Relaxed surfaces of F2Dy2C (P4/nmm)

Miller indices refer to the conventional cell with roughly a = 3.6 Å, c = 10.5 Å. A slab's termination, or an adsorbate's site, needn't be the most stable one. Unless it was free, the lattice is the bulk crystal's, which may come from another functional.

A (001) slab (4 C, 8 Dy and 8 F atoms), relaxed in r2SCAN+rVV10:
20
Lattice="3.6022 0 0 0 7.2044 0 0 0 25.871" pbc="T T F"
F 2.996 1.52 8.108
F 2.981 4.131 8.11
Dy 1.445 2.812 9.014
Dy 2.907 6.41 9.34
F 1.119 0.518 9.419
F 1.115 5.101 9.43
C 2.706 2.808 11.176
C 2.829 6.415 11.585
Dy 1.006 0.992 11.74
Dy 1.001 4.615 11.743
Dy 2.757 2.815 13.942
Dy 2.879 6.386 14.004
C 1.002 1.027 14.298
C 0.889 4.591 14.277
F 2.284 2.99 16.215
Dy 1.737 0.852 16.476
Dy 0.455 4.331 16.622
F 3.579 6.63 16.639
F 0.312 1.991 17.602
F 2.165 4.975 17.752

A (322) slab (22 C, 44 Dy and 44 F atoms), relaxed in r2SCAN+rVV10 with the first 43 atoms held:
110
Lattice="11.1301 0 0 3.4976 12.5082 0 0 0 26.124" pbc="T T F"
F 11.479 12.092 11.046
C 4.495 5.745 11.112
C 6.635 2.554 11.157
F 3.149 8.715 11.222
F 11.422 5.365 11.38
Dy 8.797 1.949 11.583
Dy 6.955 5.058 11.596
Dy 5.34 8.103 11.654
Dy 3.499 11.211 11.667
F 12.004 7.795 11.871
F 9.147 4.445 12.028
C 7.801 7.415 12.139
C 5.661 10.606 12.093
F 0.817 1.068 12.204
F 12.587 10.226 12.361
Dy 3.009 0.455 12.636
Dy 1.168 3.564 12.649
Dy 9.963 6.81 12.565
Dy 8.121 9.919 12.578
F 9.673 0.148 12.852
F 10.313 9.306 13.01
C 3.33 2.959 13.075
C 8.966 12.276 13.12
F 1.983 5.929 13.185
F 10.256 2.579 13.343
Dy 11.128 11.671 13.546
Dy 5.79 2.271 13.559
Dy 4.175 5.316 13.617
Dy 13.463 8.425 13.63
F 10.839 5.009 13.834
F 7.981 1.659 13.991
C 6.635 4.629 14.102
C 4.495 7.82 14.056
F 3.149 10.79 14.167
F 11.422 7.44 14.324
Dy 8.797 4.024 14.528
Dy 6.955 7.132 14.541
Dy 11.132 0.778 14.612
Dy 5.34 10.177 14.599
F 12.004 9.87 14.815
C 2.164 0.173 15.038
F 9.147 6.52 14.973
C 7.801 9.49 15.083
F 1.877 2.3 7.581
Dy 2.585 4.399 7.711
F 10.585 0.746 7.802
Dy 9.368 10.894 7.841
Dy 4.206 1.386 7.868
F 11.404 4.872 8.023
F 11.489 10.343 8.164
C 6.555 0.531 8.302
C 4.597 3.658 8.269
F 3.116 6.52 8.304
Dy 3.636 9.119 8.688
Dy 12.265 12.42 8.664
Dy 6.945 3.027 8.814
Dy 5.394 6.029 8.848
F 9.166 2.579 9.346
C 7.739 5.376 9.293
F 12.697 8.118 9.314
C 5.647 8.488 9.261
Dy 1.068 1.261 9.379
F 4.294 11.406 9.392
Dy 9.912 4.784 9.598
Dy 8.066 7.783 9.755
Dy 6.483 10.82 9.812
F 2.091 4.317 9.875
F 13.205 10.577 9.857
C 3.309 0.857 9.983
C 8.995 10.171 9.991
F 10.268 7.205 10.183
F 10.228 0.519 10.388
Dy 11.22 9.472 10.431
Dy 5.783 0.24 10.698
F 11.229 2.927 10.65
Dy 4.12 3.288 10.736
Dy 2.372 6.41 10.693
F 0.952 3.289 14.887
Dy 3.053 2.597 15.596
Dy 10.073 8.8 15.573
F 10.476 11.785 15.697
Dy 8.133 12.057 15.663
Dy 12.225 5.425 15.839
F 12.926 12.283 15.799
F 9.751 2.176 15.854
C 3.378 5.114 15.904
C 5.441 1.97 15.963
F 13.195 8.183 16.104
C 1.519 0.785 16.294
F 10.056 4.65 16.34
Dy 5.762 4.352 16.375
Dy 4.17 7.325 16.418
Dy 7.518 1.305 16.742
Dy 13.508 10.38 16.78
F 7.898 3.747 16.888
C 6.64 6.632 16.877
F 10.755 7.038 16.891
C 4.57 9.769 16.896
Dy 6.938 8.994 17.309
F 11.1 9.799 17.365
F 12.135 3.828 17.53
Dy 8.674 6.05 17.457
Dy 11.114 1.917 17.582
C 7.684 11.145 17.88
Dy 5.365 11.667 17.923
F 8.966 8.296 18.295
F 14.189 12.088 18.288
F 9.064 1.896 18.351
F 10.674 12.397 18.39
Dy 9.524 10.611 18.789

A (211) slab (14 C, 28 Dy and 28 F atoms), relaxed in r2SCAN+rVV10 with the first 27 atoms held:
70
Lattice="8.0548 0 0 -3.2219 10.6535 0 0 0 26.3114" pbc="T T F"
F 6.041 2.681 11.205
Dy 0.403 7.388 11.3
F 2.014 0.914 11.475
C 0.403 4.818 11.693
Dy 2.819 10.043 11.709
Dy 0.403 2.56 12.039
C 2.819 7.784 12.054
F 4.43 1.035 12.272
Dy 2.819 5.214 12.447
F -2.819 9.921 12.542
F 2.819 2.924 12.798
Dy 5.236 7.632 12.892
F 6.847 1.157 13.068
C 5.236 5.062 13.285
Dy -0.403 10.286 13.301
Dy 5.236 2.803 13.631
C -0.403 8.028 13.647
F 1.208 1.279 13.864
Dy -0.403 5.458 14.04
F 2.014 10.165 14.134
F -0.403 3.168 14.39
Dy 2.014 7.876 14.485
F 3.625 1.401 14.66
C 2.014 5.305 14.878
Dy 4.43 10.53 14.894
Dy 2.014 3.047 15.223
C 4.43 8.271 15.239
F -0.9 9.124 7.748
Dy 4.653 4.434 7.867
F 0.013 0.553 7.976
F 4.769 2.245 8.036
Dy -1.054 6.892 8.226
C -1.234 4.431 8.599
Dy 1.184 9.396 8.615
Dy 6.881 2.129 8.907
F 2.816 0.472 9.039
C 1.154 7.209 9.01
Dy 1.151 4.742 9.401
F 3.441 9.387 9.43
Dy -2.23 9.869 9.549
F 5.27 0.704 9.807
F 1.109 2.481 9.768
Dy 3.558 7.132 9.824
C 3.621 4.518 9.926
Dy 3.559 2.168 10.321
C -2.049 7.579 10.265
F 7.659 0.732 10.637
Dy 6.042 4.988 10.939
F 0.662 9.657 10.928
F -0.994 10.347 15.562
F 4.86 3.359 15.752
Dy 4.467 5.675 15.751
F 6.058 1.157 16.036
Dy -1.165 8.023 16.024
F 0.468 1.609 16.33
C -1.165 5.538 16.328
C 4.738 9.034 16.568
Dy 4.182 0.019 16.675
C 1.203 8.417 16.743
Dy 1.056 5.889 17.039
F 2.99 2.339 17.108
Dy 6.784 3.313 17.077
F 0.938 3.746 17.914
C 3.286 5.783 17.86
Dy 0.563 0.055 17.989
Dy 3.139 8.068 17.998
F 2.705 0.028 18.328
F 7.364 1.66 18.641
F 5.218 3.256 18.585
Dy 3.149 3.852 18.724

A (212) slab (14 C, 28 Dy and 28 F atoms), relaxed in r2SCAN+rVV10 with the first 26 atoms held:
70
Lattice="8.0548 0 0 1.611 11.0129 0 0 0 27.3879" pbc="T T F"
F 1.208 2.474 11.768
F 7.652 4.42 12.016
C 4.43 9.592 12.118
C 2.014 6.605 12.189
F 5.236 0.765 12.291
F 3.625 2.71 12.539
Dy 2.014 4.42 12.858
Dy 4.43 7.106 12.878
Dy 7.652 1.235 12.99
Dy 6.847 9.563 12.969
F 6.041 2.946 13.309
F 4.43 4.891 13.556
C 6.847 7.076 13.73
C 9.263 10.063 13.658
F 2.014 1.236 13.832
F 8.458 3.181 14.079
Dy 6.847 4.891 14.398
Dy 1.208 7.577 14.419
Dy 4.43 1.707 14.53
Dy 3.625 10.034 14.51
F 2.819 3.417 14.849
F 1.208 5.362 15.096
C 6.041 10.535 15.199
C 3.625 7.548 15.27
F 6.847 1.707 15.372
F 5.236 3.653 15.62
F 0.844 2.066 7.778
F 8.865 10.627 7.826
Dy 3.085 10.661 8.144
Dy 8.707 7.987 8.439
F 5.378 10.508 8.512
C 2.805 8.669 9.13
C 8.773 5.755 9.221
Dy 0.768 3.487 9.45
Dy 5.91 0.063 9.521
F 1.799 0.973 9.78
F 6.744 2.897 9.892
Dy 2.881 6.206 9.962
Dy 5.156 8.568 9.999
F 4.421 1.651 10.098
C 7.585 8.966 10.325
F 2.901 3.922 10.498
C 5.166 6.149 10.773
F 7.622 0.496 10.883
Dy 5.241 3.933 11.16
Dy 7.644 6.544 11.242
Dy 1.964 9.181 11.432
Dy 2.936 0.826 11.577
Dy 3.508 5.301 15.81
Dy 6.091 7.959 15.955
Dy 8.466 10.596 16.146
Dy 1.203 2.194 16.228
F 6.877 5.631 16.505
C 2.889 10.991 16.615
F 3.543 2.205 16.89
C 8.525 8.174 17.063
F 2.023 4.476 17.29
Dy 2.899 8.572 17.388
Dy 5.174 10.934 17.426
F 7.754 3.23 17.496
F 4.645 5.154 17.608
Dy 5.676 2.64 17.938
Dy 8.589 6.064 17.867
C 5.725 0.372 18.167
C 5.249 8.471 18.258
F 2.677 6.632 18.876
Dy 7.402 9.153 18.949
Dy 4.97 6.479 19.244
F 5.6 4.061 19.609
F 7.245 6.512 19.562

A (321) slab (22 C, 44 Dy and 44 F atoms), relaxed in r2SCAN+rVV10 with the first 41 atoms held:
110
Lattice="11.6985 0 0 -5.546 11.7443 0 0 0 26.1449" pbc="T T F"
Dy 6.895 1.875 11.041
F -2.773 7.253 11.151
Dy 10.31 0.726 11.297
C 4.554 0.77 11.287
Dy -3.049 11.543 11.503
C 2.707 11.499 11.513
F -1.664 5.015 11.648
F 5.652 10.127 11.817
Dy 0.367 10.393 11.758
Dy 3.567 9.142 12.036
F -1.718 9.409 11.977
F -0.555 2.776 12.146
C 1.227 8.037 12.282
Dy 6.983 7.993 12.291
C 4.926 7.022 12.507
Dy -0.83 7.066 12.497
F 0.555 0.538 12.643
F 7.871 5.65 12.812
Dy 2.585 5.917 12.753
Dy 5.786 4.666 13.031
F 0.5 4.932 12.971
F -3.882 10.044 13.14
Dy 9.201 3.516 13.286
C 3.445 3.56 13.276
C 7.144 2.545 13.502
Dy 1.388 2.589 13.492
F -2.773 7.806 13.638
Dy 4.804 1.44 13.747
F 10.089 1.173 13.807
Dy 8.004 0.189 14.025
F 2.719 0.455 13.966
F -1.664 5.567 14.135
C 0.117 10.828 14.271
Dy 5.874 10.784 14.281
C 3.817 9.813 14.496
Dy -1.94 9.857 14.487
F -0.555 3.329 14.632
Dy 1.476 8.707 14.742
F 6.761 8.441 14.801
Dy 4.676 7.456 15.02
F -0.609 7.723 14.961
F 0.824 3.118 7.285
F -5.233 11.318 7.529
F 7.933 4.274 7.864
Dy 2.557 4.392 7.854
F -3.879 9.002 8.046
Dy 5.855 3.369 8.176
Dy 1.444 1.297 8.382
C 3.524 2.424 8.412
Dy 9.074 2.371 8.403
F -2.513 6.825 8.516
C 7.064 1.439 8.644
Dy 4.849 0.284 8.926
F 9.937 0.378 9.001
F -1.648 4.377 9.118
Dy 6.029 9.707 9.074
F -2.811 11.176 9.144
Dy 2.463 10.803 9.175
Dy -2.067 8.761 9.355
C 0.116 9.722 9.373
F -0.219 2.338 9.504
C 3.87 8.768 9.581
Dy 8.149 5.436 9.896
Dy 1.452 7.692 9.854
C 2.294 5.198 10.019
F 6.76 7.33 9.974
Dy 4.657 6.454 10.128
F -5.04 11.714 10.109
F -0.483 6.571 10.268
C 6.059 4.268 10.368
Dy 0.149 4.338 10.471
F -3.9 9.496 10.628
F 9.116 2.604 10.695
Dy 3.702 3.101 10.813
F 1.724 2.033 11.205
Dy 8.137 6.267 15.198
C 2.356 6.423 15.193
F 0.86 1.391 15.401
F 8.995 3.73 15.489
Dy 0.302 5.459 15.455
C 6.011 5.247 15.73
F -3.915 10.571 15.706
Dy 3.691 4.186 15.932
Dy 6.859 2.844 15.992
C 4.511 1.739 16.203
Dy 10.18 1.879 16.332
F -2.883 8.218 16.284
C 8.195 0.826 16.377
F 1.243 3.738 16.449
F 5.522 11.496 16.502
Dy 0.37 11.495 16.61
F -1.767 6.073 16.668
Dy 2.52 0.716 16.833
C 6.999 5.14 16.861
F -1.677 10.34 16.903
Dy 3.567 10.296 16.864
C 1.209 9.201 17.123
C 4.872 8.241 17.361
Dy 7.028 9.078 17.429
Dy -0.723 8.283 17.498
Dy 2.551 7.22 17.574
F 0.444 6.07 17.686
F -1.458 3.502 17.882
C 3.345 5.1 18.146
Dy 8.71 5.155 18.246
Dy 5.449 6.127 18.249
F -3.97 10.905 18.335
F 1.686 2.003 18.386
Dy 1.489 4.165 18.636
F 7.683 7.329 18.692

A (223) slab (18 C, 36 Dy and 36 F atoms), relaxed in r2SCAN+rVV10 with the first 36 atoms held:
90
Lattice="5.0943 0 0 2.5472 22.4054 0 0 0 27.4576" pbc="T T F"
Dy 2.547 4.739 11.73
C 5.094 4.999 11.825
F 1.274 9.031 11.933
F 3.821 9.031 11.933
C 5.094 13.063 12.041
Dy 2.547 13.323 12.135
F 2.547 6.916 12.52
Dy 2.547 21.683 12.459
F 5.094 21.914 12.543
Dy 5.094 7.147 12.604
Dy 5.094 15.507 12.928
C 2.547 15.767 13.022
F 3.821 19.799 13.13
F 6.368 19.799 13.13
C 5.094 1.426 13.238
Dy 2.547 1.686 13.333
Dy 2.547 10.046 13.656
F 5.094 10.277 13.74
F 5.094 17.684 13.718
Dy 2.547 17.915 13.802
Dy 5.094 3.87 14.125
C 2.547 4.13 14.219
F 1.274 8.162 14.327
F 3.821 8.162 14.327
C 2.547 12.194 14.435
Dy 5.094 12.454 14.53
F 5.094 6.047 14.915
Dy 5.094 20.814 14.853
F 2.547 21.046 14.937
Dy 2.547 6.278 14.999
Dy 2.547 14.638 15.322
C 5.094 14.899 15.417
F 3.821 18.931 15.525
F 6.368 18.931 15.525
C 2.547 0.557 15.633
Dy 5.094 0.817 15.727
F 2.547 2.359 6.742
Dy 5.094 1.764 7.201
F 1.291 0.342 8.158
F 3.803 0.342 8.158
F 5.094 12.43 8.337
C 5.094 3.418 8.623
Dy 2.547 3.578 8.647
Dy 2.547 12.061 8.63
Dy 5.094 5.676 9.462
F 1.319 10.303 9.466
F 3.775 10.303 9.466
C 2.547 5.986 9.565
C 2.547 13.911 9.767
Dy 5.094 14.21 9.847
Dy 2.547 0.081 9.903
F 5.094 7.858 10.2
Dy 2.547 8.199 10.153
F 5.094 0.301 10.493
Dy 2.547 16.354 10.638
F 3.874 20.614 10.614
F 6.314 20.614 10.614
C 5.094 16.568 10.712
C 2.547 2.348 10.807
Dy 5.094 2.505 10.895
Dy 5.094 10.866 11.214
Dy 5.094 18.896 11.363
F 2.547 18.427 11.502
F 2.547 11.095 11.626
F 2.547 16.86 15.872
F 2.547 9.446 16.031
Dy 5.094 9.059 16.103
Dy 5.094 17.091 16.235
Dy 2.547 2.981 16.505
C 5.094 3.185 16.708
C 5.094 11.306 16.737
F 1.264 7.083 16.813
F 3.83 7.083 16.813
Dy 2.547 11.583 16.802
F 5.094 20.13 17.234
Dy 2.547 19.757 17.303
Dy 5.094 5.322 17.483
Dy 5.094 13.741 17.597
C 2.547 14.025 17.694
C 2.547 21.992 17.927
F 2.547 5.047 17.97
F 3.776 17.714 17.986
F 6.412 17.714 17.986
Dy 5.094 22.27 17.98
Dy 5.094 1.931 18.794
Dy 2.547 15.914 18.777
C 2.547 2.164 18.973
F 5.094 15.569 19.033
F 5.094 4.425 19.579
Dy 2.547 4.029 19.939

A (322) slab (22 C, 44 Dy and 44 F atoms), relaxed in r2SCAN+rVV10 with the first 44 atoms held:
110
Lattice="11.1301 0 0 3.4976 12.5082 0 0 0 26.943" pbc="T T F"
F 10.313 9.306 11.42
C 3.33 2.959 11.486
C 8.966 12.276 11.531
F 1.983 5.929 11.596
F 10.256 2.579 11.754
Dy 5.79 2.271 11.97
Dy 4.175 5.316 12.028
Dy 13.463 8.425 12.041
Dy 11.128 11.671 11.957
F 10.839 5.009 12.245
F 7.981 1.659 12.402
C 6.635 4.629 12.513
C 4.495 7.82 12.467
F 3.149 10.79 12.578
F 11.422 7.44 12.735
Dy 8.797 4.024 12.939
Dy 11.132 0.778 13.023
Dy 6.955 7.132 12.952
Dy 5.34 10.177 13.01
F 12.004 9.87 13.226
C 2.164 0.173 13.449
F 9.147 6.52 13.384
C 7.801 9.49 13.494
F 11.947 3.143 13.559
F 12.587 12.301 13.717
Dy 9.963 8.885 13.92
Dy 8.121 11.993 13.933
Dy 3.009 2.53 13.991
Dy 12.298 5.639 14.004
F 9.673 2.223 14.208
C 3.33 5.034 14.43
F 10.313 11.381 14.365
C 5.469 1.842 14.476
F 13.113 8.004 14.541
F 10.256 4.653 14.698
Dy 7.631 1.238 14.902
Dy 5.79 4.346 14.915
Dy 4.175 7.391 14.973
Dy 13.463 10.5 14.986
F 10.839 7.084 15.189
F 7.981 3.733 15.347
C 4.495 9.895 15.412
F 10.782 0.357 15.523
C 6.635 6.703 15.457
F 4.483 11.958 7.68
F 13.14 10.363 8.123
Dy 1.361 1.599 8.188
F 2.215 3.85 8.199
Dy 6.629 11.114 8.184
F 10.157 0.725 8.557
C 3.409 0.911 8.709
C 8.919 10.549 8.742
Dy 2.537 6.105 8.942
Dy 11.059 9.894 8.916
Dy 5.801 0.293 9.168
Dy 4.263 3.198 9.205
F 11.089 7.751 9.25
F 11.016 2.984 9.259
C 4.549 5.637 9.608
Dy 3.35 11.318 9.624
C 6.685 2.585 9.692
F 11.695 5.346 9.735
F 11.454 12.105 9.664
F 2.773 8.125 9.831
Dy 8.904 1.991 9.934
Dy 6.933 5.036 10.118
Dy 5.285 8.013 10.181
C 5.557 10.506 10.221
F 0.835 1.012 10.459
F 9.13 4.474 10.575
C 7.711 7.31 10.659
F 12.649 10.156 10.687
Dy 9.894 6.732 10.83
Dy 8.117 9.874 10.892
Dy 2.991 0.466 11.091
Dy 1.094 3.631 11.08
F 9.757 0.142 11.195
F 11.337 9.521 15.748
Dy 8.87 6.032 15.863
Dy 6.973 9.197 15.852
Dy 11.2 2.93 16.113
Dy 5.345 12.296 16.051
C 2.254 2.353 16.284
F 11.943 12.014 16.256
F 11.964 5.189 16.368
F 9.13 8.651 16.484
C 7.905 11.664 16.722
Dy 4.68 1.649 16.762
Dy 3.031 4.627 16.825
Dy 12.19 7.671 17.009
F 7.191 1.537 17.112
F 9.399 4.316 17.208
C 5.415 4.026 17.335
C 3.28 7.078 17.251
F 13.137 10.066 17.279
Dy 10.112 10.853 17.319
F 10.005 1.912 17.693
Dy 5.701 6.465 17.738
F 10.078 6.679 17.684
Dy 4.164 9.369 17.775
Dy 7.428 3.557 18.001
Dy 13.533 12.277 18.027
C 6.555 8.751 18.234
C 4.542 11.621 18.201
F 10.938 8.937 18.386
F 7.749 5.813 18.744
Dy 8.604 8.064 18.755
Dy 6.832 11.057 18.759
F 11.452 11.808 18.82
F 8.979 10.212 19.263

A (321) slab (22 C, 44 Dy and 44 F atoms), relaxed in r2SCAN+rVV10 with the first 41 atoms held:
110
Lattice="11.6985 0 0 -5.546 11.7443 0 0 0 26.171" pbc="T T F"
F -4.991 11.73 11.041
C 2.336 5.246 11.177
Dy 8.092 5.202 11.187
C 6.035 4.231 11.403
Dy 0.279 4.275 11.393
F -3.882 9.492 11.539
Dy 3.694 3.126 11.648
F 8.98 2.859 11.708
Dy 6.895 1.875 11.926
F 1.61 2.141 11.867
F -2.773 7.253 12.036
Dy 10.31 0.726 12.182
C 4.554 0.77 12.172
Dy -3.049 11.543 12.388
C 2.707 11.499 12.397
F -1.664 5.015 12.533
Dy 0.367 10.393 12.643
F 5.652 10.127 12.702
Dy 3.567 9.142 12.921
F -1.718 9.409 12.862
F -0.555 2.776 13.031
C 1.227 8.037 13.167
Dy 6.983 7.993 13.176
C 4.926 7.022 13.392
Dy -0.83 7.066 13.382
F 0.555 0.538 13.528
Dy 2.585 5.917 13.638
F 7.871 5.65 13.697
Dy 5.786 4.666 13.916
F 0.5 4.932 13.856
F -3.882 10.044 14.025
Dy 9.201 3.516 14.171
C 3.445 3.56 14.161
C 7.144 2.545 14.387
Dy 1.388 2.589 14.377
F -2.773 7.806 14.523
Dy 4.804 1.44 14.632
F 10.089 1.173 14.691
Dy 8.004 0.189 14.91
F 2.719 0.455 14.851
F -1.664 5.567 15.02
F 5.75 8.692 7.738
F -0.716 1.938 7.936
Dy 0.44 9.073 7.869
F -1.5 8.107 7.989
Dy 3.702 7.832 8.088
Dy 6.92 6.792 8.288
C 1.31 7.027 8.295
Dy -0.681 5.979 8.438
F -4.836 11.353 8.39
C 4.872 5.886 8.581
F 7.758 4.635 8.845
Dy 2.65 4.78 8.83
F 0.49 4.028 8.994
F -3.913 8.829 9.017
Dy 5.753 3.533 9.063
Dy 1.187 1.554 9.186
Dy 9.204 2.361 9.165
C 3.382 2.466 9.256
C 7.117 1.444 9.521
F -2.672 6.667 9.512
Dy 4.757 0.423 9.776
Dy 5.957 9.897 9.802
F 10.054 0.155 9.87
F -1.727 4.402 9.958
C 0.138 9.734 10.036
Dy 2.444 10.916 10.076
F -2.695 10.993 10.13
Dy -2.048 8.792 10.263
C 3.864 8.759 10.251
F -0.538 2.256 10.538
F 6.861 7.115 10.698
Dy 1.529 7.6 10.736
F -0.526 6.515 10.928
Dy 4.717 6.352 11.015
Dy 5.899 10.732 15.046
C 0.134 10.901 15.105
C 3.815 9.677 15.344
Dy -1.903 9.924 15.339
F 6.771 8.265 15.469
F -0.611 3.293 15.565
Dy 4.62 7.298 15.825
Dy 1.511 8.655 15.803
F 0.485 1.007 15.987
C 2.28 6.212 16.072
Dy 7.989 6.278 16.192
F -0.911 8.103 16.208
C 5.973 5.299 16.272
F 8.841 4.144 16.543
Dy 3.686 4.19 16.508
Dy 0.278 5.185 16.62
C 4.525 9.683 16.64
F -4.067 10.537 16.639
F 1.607 3.106 16.725
Dy 6.896 2.98 16.785
C 4.467 1.887 17.03
C 8.245 0.928 17.333
Dy 2.426 0.959 17.325
Dy 10.44 1.856 17.29
Dy 0.309 11.669 17.455
F -1.802 10.434 17.606
F -3.559 7.865 17.771
Dy 6.325 9.289 17.985
C 1.14 9.527 18.029
F -0.594 3.707 18.167
F -0.616 6.415 18.175
Dy -0.722 8.562 18.448
Dy 3.21 10.561 18.387
F 0.376 0.896 18.48
F 5.063 9.939 19.58

A (100) slab (10 C, 20 Dy and 20 F atoms), relaxed in r2SCAN+rVV10:
50
Lattice="3.6022 0 0 0 10.531 0 0 0 31.55" pbc="T T F"
F 2.702 9.216 6.354
Dy 0.901 8.725 7.452
F 0.901 2.017 7.809
Dy 0.901 4.405 7.783
C 0.901 6.669 8.087
F 0.901 10.465 9.03
Dy 2.702 1.727 9.24
C 2.702 4.01 9.293
F 2.702 8.829 9.45
Dy 2.702 6.526 9.592
F 0.901 1.879 10.783
Dy 0.901 9.137 10.998
F 2.702 0.118 11.149
Dy 0.901 4.165 11.285
C 0.901 6.876 11.442
F 0.901 0.062 12.882
C 2.702 3.833 12.931
Dy 2.702 1.551 13.113
Dy 2.702 6.527 13.102
F 2.702 8.826 13.315
F 0.901 1.799 14.654
Dy 0.901 9.018 14.753
F 2.702 0.069 14.936
Dy 0.901 4.106 14.861
C 0.901 6.732 14.982
C 2.702 3.799 16.568
F 0.901 10.462 16.614
Dy 2.702 6.425 16.689
Dy 2.702 1.513 16.797
F 2.702 8.732 16.896
F 0.901 1.705 18.235
Dy 0.901 4.004 18.448
Dy 0.901 8.98 18.437
C 0.901 6.698 18.619
F 2.702 10.469 18.668
C 2.702 3.655 20.108
Dy 2.702 6.366 20.265
F 0.901 10.413 20.401
Dy 2.702 1.394 20.552
F 2.702 8.652 20.767
Dy 0.901 4.005 21.958
F 0.901 1.702 22.1
C 0.901 6.521 22.257
Dy 0.901 8.804 22.31
F 2.702 0.066 22.52
C 2.702 3.862 23.463
F 2.702 8.514 23.741
Dy 2.702 6.126 23.767
Dy 2.702 1.806 24.098
F 0.901 1.315 25.196

A (321) slab (22 C, 44 Dy and 44 F atoms), relaxed in r2SCAN+rVV10 with the first 40 atoms held:
110
Lattice="11.6985 0 0 -5.546 11.7443 0 0 0 26.1211" pbc="T T F"
C 6.035 4.231 11.184
Dy 0.279 4.275 11.174
F -3.882 9.492 11.32
Dy 3.694 3.126 11.43
F 8.98 2.859 11.489
F 1.61 2.141 11.648
Dy 6.895 1.875 11.708
F -2.773 7.253 11.817
Dy 10.31 0.726 11.963
C 4.554 0.77 11.953
Dy -3.049 11.543 12.169
C 2.707 11.499 12.179
F -1.664 5.015 12.315
Dy 0.367 10.393 12.424
F 5.652 10.127 12.483
F -1.718 9.409 12.643
Dy 3.567 9.142 12.702
F -0.555 2.776 12.812
C 1.227 8.037 12.948
Dy 6.983 7.993 12.958
C 4.926 7.022 13.173
Dy -0.83 7.066 13.164
F 0.555 0.538 13.309
Dy 2.585 5.917 13.419
F 7.871 5.65 13.478
F 0.5 4.932 13.638
Dy 5.786 4.666 13.697
F -3.882 10.044 13.807
C 3.445 3.56 13.942
Dy 9.201 3.516 13.952
C 7.144 2.545 14.168
Dy 1.388 2.589 14.158
F -2.773 7.806 14.304
Dy 4.804 1.44 14.414
F 10.089 1.173 14.473
F 2.719 0.455 14.632
Dy 8.004 0.189 14.691
F -1.664 5.567 14.801
C 0.117 10.828 14.937
Dy 5.874 10.784 14.947
Dy 6.845 6.316 7.588
F -0.648 1.921 7.687
F 7.669 4.214 7.726
Dy 3.691 7.799 7.829
F 6.276 8.445 7.902
Dy -0.406 6.18 8.042
F -1.673 7.975 8.027
C 1.628 6.819 8.121
C 4.874 5.762 8.292
F -4.984 11.095 8.257
Dy 2.632 4.706 8.613
Dy 5.729 3.405 8.83
F 0.37 4.2 8.85
Dy 9.158 2.325 8.889
Dy 1.138 1.349 8.97
C 3.326 2.365 9.062
F 8.229 6.54 9.235
C 7.09 1.426 9.298
Dy 4.776 0.328 9.557
F -2.075 4.399 9.575
F 9.984 0.275 9.684
F -2.724 10.899 9.742
Dy 5.975 9.635 9.789
Dy 2.411 10.905 9.837
Dy -1.849 8.834 10.035
C 3.808 8.774 9.963
C 0.143 9.811 10.124
F -0.512 2.314 10.274
F -0.63 6.539 10.321
Dy 1.525 7.671 10.397
Dy 4.718 6.323 10.77
F 6.601 7.571 10.754
F -4.982 11.726 10.758
C 2.373 5.247 11.016
Dy 8.118 5.222 11.01
Dy -1.966 9.837 15.111
C 3.78 9.812 15.105
F -0.564 3.333 15.363
F -0.448 7.488 15.367
Dy 1.435 8.736 15.351
Dy 4.628 7.388 15.724
F 0.512 1.001 15.847
F 6.782 8.52 15.8
C 6.009 5.248 15.997
Dy 8.001 6.225 16.086
C 2.345 6.285 16.158
Dy 3.742 4.154 16.284
Dy 0.177 5.424 16.332
F 1.714 3.04 16.437
F 8.877 4.16 16.379
F -3.471 10.66 16.546
Dy 6.922 2.987 16.565
C 4.609 1.888 16.823
F -2.077 8.519 16.886
C 8.372 0.949 17.059
Dy 2.54 0.99 17.232
Dy 10.56 1.966 17.151
F 5.782 10.859 17.272
Dy 0.423 11.654 17.292
Dy 3.52 10.353 17.509
C 1.278 9.297 17.829
F -0.562 3.964 17.864
C 4.524 8.24 18
F 7.825 7.084 18.095
Dy 6.558 8.879 18.079
F -0.124 6.614 18.219
Dy 2.461 7.26 18.292
F 0.648 1.393 18.435
F -1.516 10.845 18.395
Dy -0.693 8.743 18.533

A (211) slab (14 C, 28 Dy and 28 F atoms), relaxed in r2SCAN+rVV10 with the first 28 atoms held:
70
Lattice="8.0548 0 0 -3.2219 10.6535 0 0 0 26.7426" pbc="T T F"
Dy 5.236 7.632 11.205
F 6.847 1.157 11.381
C 5.236 5.062 11.598
Dy -0.403 10.286 11.614
Dy 5.236 2.803 11.944
C -0.403 8.028 11.959
F 1.208 1.279 12.177
Dy -0.403 5.458 12.353
F 2.014 10.165 12.447
F -0.403 3.168 12.703
Dy 2.014 7.876 12.798
F 3.625 1.401 12.973
C 2.014 5.305 13.191
Dy 4.43 10.53 13.206
Dy 2.014 3.047 13.536
C 4.43 8.271 13.552
F 6.041 1.523 13.769
Dy 4.43 5.701 13.945
F -1.208 10.409 14.04
F 4.43 3.412 14.295
Dy -1.208 8.119 14.39
F 0.403 1.644 14.566
Dy 4.43 0.12 14.799
C -1.208 5.549 14.783
Dy 6.847 3.29 15.129
C 1.208 8.515 15.144
F 2.819 1.766 15.362
Dy 1.208 5.945 15.537
F 3.896 9.337 7.562
F 4.84 0.737 7.767
Dy 3.815 7.046 8.083
Dy -2.102 9.657 8.479
C 3.89 4.724 8.6
Dy 3.847 2.502 8.731
F 7.59 0.694 8.93
C -2.045 7.488 8.881
F 1.884 1.513 8.984
Dy 6.092 5.006 9.31
F 0.057 9.731 9.336
Dy 2.566 10.138 9.379
F 5.999 2.708 9.662
Dy 0.311 7.36 9.739
C 0.326 4.802 10.14
C 2.739 7.86 10.054
Dy 0.292 2.516 10.266
F 4.395 0.964 10.479
Dy 2.786 5.186 10.672
F -2.444 9.98 10.709
F 2.94 2.906 11.063
F 6.726 0.017 15.68
F 0.833 3.597 16.033
Dy 3.658 8.391 16.07
F 5.271 1.959 16.263
Dy 1.319 0.407 16.477
C -1.937 8.775 16.602
C 3.705 5.717 16.688
Dy 6.132 6.216 17.003
F 3.667 0.215 17.08
Dy 3.878 3.438 17.364
F 6.387 3.846 17.407
Dy 0.352 8.57 17.433
F -0.273 1.41 17.759
F 2.076 2.229 17.813
C 0.434 6.089 17.862
Dy 5.819 0.421 18.012
C 2.553 8.853 18.143
Dy 0.491 3.919 18.263
Dy 2.629 6.53 18.66
F 4.826 2.186 18.976
F 2.548 4.24 19.181
